Relaxed point defects in RbTl2BiSe3 (P213)

Each is one defect in a periodic cell, named by the atoms that it adds and removes. Nearby atoms may have rearranged, and its site needn't be the most stable one. Unless it was free, the lattice is the bulk crystal's, which may come from another functional.

One interstitial H atom (Bi8HRb8Se24Tl16, charge +1), loosely relaxed in r2SCAN+rVV10:
57
Lattice="9.646 9.646 0 9.646 0 -9.646 0 9.646 -9.646" pbc="T T T"
Rb 10.168 10.084 -18.938
Tl 16.375 17.38 -17.377
Tl 12.421 12.669 -16.426
Se 15.787 14.398 -16.421
Se 9.542 11.595 -15.889
Bi 10.082 9.122 -14.99
Rb 18.846 14.897 -14.933
Se 12.366 15.858 -14.578
Se 7.603 8.257 -14.368
Rb 13.995 9.179 -13.979
Bi 14.866 15.01 -13.97
Rb 14.01 18.896 -13.999
Se 14.29 12.508 -13.116
Tl 11.29 12.804 -12.795
Se 10.969 9.758 -12.539
Tl 7.791 11.572 -12.484
Tl 17.355 11.62 -12.516
Se 8.297 4.959 -11.691
Tl 11.569 6.731 -11.568
Se 8.32 14.603 -11.646
Tl 11.539 16.401 -11.532
Tl 8.003 8.002 -11.341
Se 14.586 7.65 -10.983
Se 4.941 7.744 -10.965
Bi 14.075 10.139 -10.105
Rb 14.92 14.114 -10.108
Bi 4.514 10.218 -10.041
Rb 5.302 14.067 -10.035
Se 11.648 3.518 -9.882
Se 11.687 13.175 -9.748
Se 16.54 11.062 -9.545
Se 7.01 11.057 -9.38
Rb 10.283 9.997 -9.319
Bi 9.17 4.34 -9.224
Bi 9.211 14.04 -9.175
Se 9.745 6.807 -8.264
Se 9.794 16.523 -8.283
Tl 12.798 6.52 -7.977
Tl 3.18 6.593 -7.98
Tl 6.72 7.681 -7.748
Se 13.222 9.556 -7.623
Se 3.527 9.663 -7.602
H 8.682 11.197 -7.381
Se 6.1 4.652 -6.837
Tl 12.747 12.663 -6.718
Tl 6.523 1.614 -6.477
Tl 6.172 11.398 -6.362
Se 9.54 11.589 -6.213
Rb 9.143 5.125 -5.285
Bi 10.083 8.953 -5.327
Se 2.823 6.134 -4.928
Se 7.602 8.193 -4.739
Bi 5.308 5.307 -4.339
Se 4.721 2.836 -3.405
Tl 1.709 3.18 -3.211
Se 10.906 9.782 -2.947
Tl 7.977 8 -1.671

One interstitial H atom (Bi8HRb8Se24Tl16, charge -1), loosely relaxed in r2SCAN+rVV10:
57
Lattice="9.646 9.646 0 9.646 0 -9.646 0 9.646 -9.646" pbc="T T T"
Rb 10.018 10.091 -18.891
Tl 16.323 17.363 -17.313
Tl 12.509 12.548 -16.351
Se 15.776 14.364 -16.391
Se 9.531 11.583 -15.806
Rb 18.823 14.758 -14.967
Bi 10.085 9.089 -14.926
Se 12.487 15.855 -14.548
Se 7.622 8.18 -14.308
Rb 14.062 18.916 -14.064
Rb 13.999 9.191 -13.995
Bi 14.945 14.945 -13.934
Se 14.324 12.445 -13.092
Tl 11.345 12.741 -12.672
Tl 7.657 11.616 -12.523
Tl 17.339 11.552 -12.488
Se 10.957 9.743 -12.426
Se 7.87 14.611 -11.898
Se 8.274 4.914 -11.66
Tl 11.674 16.48 -11.67
Tl 11.561 6.721 -11.584
Tl 7.986 7.973 -11.317
Se 14.523 7.583 -10.982
Se 4.869 7.684 -11.043
Bi 4.29 10.128 -10.084
Bi 13.901 10.138 -10.084
Rb 14.929 14.138 -10.027
Rb 5.263 14.002 -9.938
Se 11.606 3.471 -9.755
Se 11.969 12.743 -9.681
Bi 9.67 14.443 -9.74
Se 6.747 10.971 -9.526
Se 16.399 11.056 -9.505
Bi 9.127 4.323 -9.166
Rb 9.957 10.112 -9.168
H 8.607 13.374 -8.683
Se 9.732 6.807 -8.285
Tl 12.774 6.477 -8.004
Se 9.666 16.649 -8.049
Tl 3.039 6.52 -7.922
Tl 6.693 7.646 -7.698
Se 3.436 9.533 -7.593
Se 13.049 9.456 -7.623
Se 6.207 4.677 -6.757
Tl 12.556 12.481 -6.703
Tl 6.5 1.68 -6.497
Tl 6.477 11.301 -6.483
Se 9.548 11.545 -6.126
Rb 9.28 5.196 -5.263
Bi 10.082 9.093 -5.286
Se 2.746 6.166 -4.92
Se 7.577 8.231 -4.751
Bi 5.284 5.307 -4.273
Se 4.635 2.833 -3.385
Tl 1.636 3.15 -3.16
Se 11 9.713 -2.819
Tl 7.883 7.926 -1.713

One interstitial H atom (Bi8HRb8Se24Tl16, atomic moments summing to 0.6 μB), relaxed in r2SCAN+rVV10:
57
Lattice="9.646 9.646 0 9.646 0 -9.646 0 9.646 -9.646" pbc="T T T"
Rb 10.048 10.103 -18.861
Tl 16.288 17.355 -17.322
Tl 12.536 12.549 -16.352
Se 15.769 14.358 -16.41
Se 9.536 11.598 -15.784
Bi 10.097 9.115 -14.911
Rb 18.826 14.775 -14.936
Se 12.472 15.832 -14.547
Se 7.625 8.193 -14.339
Rb 13.998 9.191 -13.994
Rb 14.048 18.882 -14.046
Bi 14.939 14.936 -13.942
Se 14.33 12.436 -13.096
Tl 11.33 12.763 -12.785
Tl 7.684 11.53 -12.539
Tl 17.36 11.564 -12.516
Se 10.954 9.752 -12.422
Se 8.001 14.572 -11.865
Se 8.284 4.922 -11.663
Tl 11.681 16.464 -11.663
Tl 11.535 6.705 -11.554
Tl 7.978 7.977 -11.322
Se 14.534 7.621 -10.959
Se 4.884 7.663 -11.012
Bi 4.281 10.122 -10.092
Bi 13.948 10.121 -10.091
Rb 14.925 14.086 -10.065
Rb 5.259 14.014 -9.983
Se 11.622 3.497 -9.739
Se 11.821 12.892 -9.732
Bi 9.56 14.388 -9.623
Se 6.745 10.975 -9.529
Se 16.433 11.022 -9.518
Bi 9.138 4.346 -9.174
Rb 9.971 10.126 -9.167
H 8.482 13.264 -8.597
Se 9.728 6.843 -8.319
Se 9.7 16.609 -8.058
Tl 12.76 6.492 -7.978
Tl 3.11 6.513 -7.944
Tl 6.681 7.697 -7.705
Se 3.444 9.521 -7.594
Se 13.058 9.513 -7.625
Se 6.166 4.684 -6.8
Tl 12.546 12.531 -6.659
Tl 6.489 1.662 -6.491
Tl 6.464 11.304 -6.476
Se 9.54 11.553 -6.099
Rb 9.249 5.223 -5.32
Bi 10.089 9.087 -5.273
Se 2.786 6.144 -4.927
Se 7.582 8.233 -4.718
Bi 5.286 5.285 -4.315
Se 4.662 2.814 -3.415
Tl 1.646 3.13 -3.13
Se 10.995 9.706 -2.803
Tl 7.921 7.976 -1.714
